Relaxed structures from a DFT study of Si on Ga's site next to interstitial H in GaAs (F-43m)

They can include metastable forms, forms that only their symmetry keeps from distorting, and reference structures, such as a clean host or a free molecule. Many lattices were held, and may come from another functional. Learned potentials proposed many of the starting structures, and made any amorphous part.

A supercell with the defect (108 As, 107 Ga, 1 H and 1 Si atoms), relaxed in r2SCAN:
217
Lattice="0 0 -17.0037 17.0042 0 0 0 -17.0043 0" pbc="T T T"
Ga 0.002 -11.335 -17.002
Ga 0.002 -5.671 -17.001
Ga 5.671 -0.002 -17.001
Ga 11.334 -0.002 -17.002
Si 0.36 -0.36 -16.644
H 1.241 -1.241 -15.763
As 7.085 -15.585 -15.588
As 12.746 -15.571 -15.6
As 1.437 -15.525 -15.567
As 4.25 -12.755 -15.586
As 9.917 -12.751 -15.589
As 15.57 -12.746 -15.6
As 1.417 -9.917 -15.587
As 7.084 -9.919 -15.587
As 12.751 -9.917 -15.589
As 4.25 -7.084 -15.587
As 9.919 -7.084 -15.587
As 15.585 -7.085 -15.588
As 7.084 -4.25 -15.587
As 1.412 -4.247 -15.592
As 12.755 -4.25 -15.586
As 4.247 -1.412 -15.592
As 9.917 -1.417 -15.587
As 15.525 -1.437 -15.567
Ga 2.841 -16.99 -14.163
Ga 14.136 -16.966 -14.165
Ga 5.671 -14.171 -14.166
Ga 11.332 -14.164 -14.172
Ga 16.965 -14.136 -14.165
Ga 2.833 -11.334 -14.171
Ga 8.502 -11.334 -14.17
Ga 14.164 -11.332 -14.172
Ga -0.001 -8.501 -14.169
Ga 5.667 -8.501 -14.17
Ga 11.334 -8.502 -14.17
Ga 2.829 -5.664 -14.175
Ga 8.501 -5.667 -14.17
Ga 14.171 -5.671 -14.166
Ga 5.664 -2.829 -14.175
Ga 11.334 -2.833 -14.171
Ga 16.989 -2.841 -14.163
Ga 8.501 0.001 -14.169
As 9.92 -15.587 -12.754
As 15.585 -15.585 -12.75
As 1.418 -12.755 -12.754
As 7.087 -12.752 -12.752
As 12.751 -12.751 -12.754
As 4.251 -9.92 -12.753
As 9.919 -9.919 -12.752
As 15.587 -9.92 -12.754
As 1.417 -7.084 -12.754
As 7.084 -7.084 -12.753
As 12.752 -7.087 -12.752
As 9.92 -4.251 -12.753
As 4.247 -4.247 -12.757
As 1.412 -1.412 -12.757
As 7.084 -1.417 -12.754
As 12.755 -1.418 -12.754
As 4.262 -15.585 -12.742
As 15.584 -4.262 -12.742
Ga 2.838 -14.171 -11.333
Ga 8.505 -14.171 -11.334
Ga 14.166 -14.166 -11.334
Ga 0 -11.337 -11.336
Ga 5.669 -11.337 -11.335
Ga 11.336 -11.336 -11.333
Ga 2.834 -8.501 -11.337
Ga 8.501 -8.501 -11.336
Ga 14.171 -8.505 -11.334
Ga 0 -5.676 -11.328
Ga 5.665 -5.665 -11.339
Ga 11.337 -5.669 -11.335
Ga 2.829 -2.829 -11.34
Ga 8.501 -2.834 -11.337
Ga 14.171 -2.838 -11.333
Ga 0.002 -0.002 -11.333
Ga 5.676 0 -11.328
Ga 11.337 0 -11.336
As 1.416 -15.586 -9.919
As 7.092 -15.587 -9.912
As 12.752 -15.587 -9.919
As 4.251 -12.752 -9.917
As 9.92 -12.754 -9.917
As 15.587 -12.753 -9.919
As 1.417 -9.919 -9.92
As 7.085 -9.919 -9.919
As 12.754 -9.92 -9.917
As 4.251 -7.084 -9.92
As 9.919 -7.085 -9.919
As 15.587 -7.092 -9.913
As 1.417 -4.25 -9.92
As 7.084 -4.251 -9.92
As 12.752 -4.251 -9.917
As 4.25 -1.417 -9.92
As 9.919 -1.417 -9.92
As 15.585 -1.416 -9.919
Ga 14.171 -17.002 -8.5
Ga 5.67 -14.171 -8.5
Ga 11.338 -14.171 -8.497
Ga 17.002 -14.171 -8.5
Ga 2.834 -11.334 -8.502
Ga 8.503 -11.336 -8.501
Ga 14.171 -11.338 -8.497
Ga 0 -8.511 -8.494
Ga 5.668 -8.501 -8.503
Ga 11.336 -8.503 -8.501
Ga 2.834 -5.667 -8.503
Ga 8.501 -5.668 -8.503
Ga 14.171 -5.67 -8.5
Ga -0.001 -2.835 -8.503
Ga 5.667 -2.834 -8.503
Ga 11.334 -2.834 -8.502
Ga 2.835 0.001 -8.503
Ga 8.511 0.001 -8.493
As 4.25 -15.587 -7.084
As 9.93 -15.589 -7.074
As 15.586 -15.586 -7.083
As 1.415 -12.751 -7.087
As 7.087 -12.754 -7.084
As 12.756 -12.756 -7.08
As 4.252 -9.919 -7.086
As 9.92 -9.92 -7.084
As 15.589 -9.93 -7.074
As 1.417 -7.084 -7.085
As 7.085 -7.085 -7.085
As 12.754 -7.087 -7.084
As 4.251 -4.251 -7.084
As 9.918 -4.252 -7.086
As 15.587 -4.25 -7.084
As 1.417 -1.417 -7.088
As 7.084 -1.417 -7.085
As 12.751 -1.415 -7.087
Ga 2.831 -14.164 -5.672
Ga 8.507 -14.171 -5.666
Ga 14.173 -14.173 -5.655
Ga 5.671 -11.336 -5.668
Ga 11.339 -11.338 -5.666
Ga 2.834 -8.502 -5.67
Ga 8.503 -8.503 -5.668
Ga 14.171 -8.507 -5.666
Ga 0 -5.668 -5.667
Ga 5.669 -5.669 -5.667
Ga 11.336 -5.671 -5.668
Ga 2.833 -2.833 -5.67
Ga 8.502 -2.834 -5.67
Ga 14.164 -2.832 -5.672
Ga 0.002 -0.002 -5.67
Ga 5.668 0 -5.667
Ga 11.356 -17.002 -5.648
Ga 17.002 -11.356 -5.648
As 1.404 -15.571 -4.258
As 7.085 -15.587 -4.252
As 4.25 -12.751 -4.253
As 1.415 -9.917 -4.253
As 7.087 -9.92 -4.25
As 4.251 -7.087 -4.252
As 9.92 -7.087 -4.25
As 15.587 -7.085 -4.252
As 7.087 -4.251 -4.252
As 12.751 -4.251 -4.253
As 9.917 -1.415 -4.253
As 15.571 -1.404 -4.258
As 12.783 -15.596 -4.221
As 9.924 -12.756 -4.248
As 15.596 -12.783 -4.221
As 12.756 -9.924 -4.248
As 1.418 -4.25 -4.249
As 4.25 -1.418 -4.249
Ga 2.839 -16.966 -2.868
Ga 16.966 -2.839 -2.868
Ga 8.504 -17.002 -2.833
Ga 14.238 -16.968 -2.767
Ga 5.67 -14.166 -2.838
Ga 11.349 -14.173 -2.832
Ga 16.968 -14.238 -2.767
Ga 2.832 -11.332 -2.84
Ga 8.507 -11.338 -2.834
Ga 14.173 -11.35 -2.832
Ga 5.67 -8.505 -2.833
Ga 11.338 -8.507 -2.834
Ga 17.002 -8.504 -2.833
Ga 2.838 -5.671 -2.833
Ga 8.505 -5.67 -2.833
Ga 14.166 -5.67 -2.838
Ga 5.671 -2.838 -2.833
Ga 11.332 -2.832 -2.84
As 1.437 -1.437 -1.479
As 4.254 -15.585 -1.419
As 9.921 -15.586 -1.418
As 7.085 -12.752 -1.418
As 12.783 -12.783 -1.408
As 1.404 -12.746 -1.434
As 4.25 -9.92 -1.418
As 9.93 -9.93 -1.415
As 15.586 -9.921 -1.418
As 1.416 -7.085 -1.419
As 7.092 -7.092 -1.417
As 12.753 -7.085 -1.418
As 4.262 -4.262 -1.42
As 15.585 -4.254 -1.419
As 9.92 -4.25 -1.418
As 7.085 -1.416 -1.419
As 12.746 -1.404 -1.434
As 15.747 -15.747 -1.258
Ga 8.504 -14.171 -0.002
Ga 14.237 -14.238 -0.036
Ga 2.839 -14.136 -0.039
Ga 11.356 -11.356 -0.002
Ga 5.668 -11.337 0
Ga 2.835 -8.501 -0.001
Ga 8.511 -8.511 -0.001
Ga 14.171 -8.504 -0.002
Ga 5.676 -5.676 0
Ga 11.337 -5.668 0
Ga 2.841 -2.841 -0.015
Ga 8.501 -2.835 -0.001
Ga 14.136 -2.839 -0.039
